Relaxed surfaces of CaAg2GeS4 (I-42m)

Miller indices refer to the conventional cell with roughly a = 6.0 Å, c = 10.8 Å. A slab's termination, or an adsorbate's site, needn't be the most stable one. Unless it was free, the lattice is the bulk crystal's, which may come from another functional.

A (001) slab (4 Ag, 2 Ca, 2 Ge and 8 S atoms), relaxed in r2SCAN:
16
Lattice="6.0722 0 0 0 6.0722 0 0 0 25.3598" pbc="T T F"
Ag 0 3.036 8.573
S 1.427 1.178 8.806
S 4.645 4.894 8.806
Ge 0 0 10.053
Ca 3.036 3.036 10.267
S 4.839 1.289 11.395
S 1.234 4.783 11.395
Ag 3.036 0 12.6
Ag 0 3.036 12.76
S 1.803 1.747 13.965
S 4.27 4.325 13.965
Ca 0 0 15.093
Ge 3.036 3.036 15.307
S 4.463 1.858 16.554
S 1.609 4.214 16.554
Ag 3.036 0 16.787
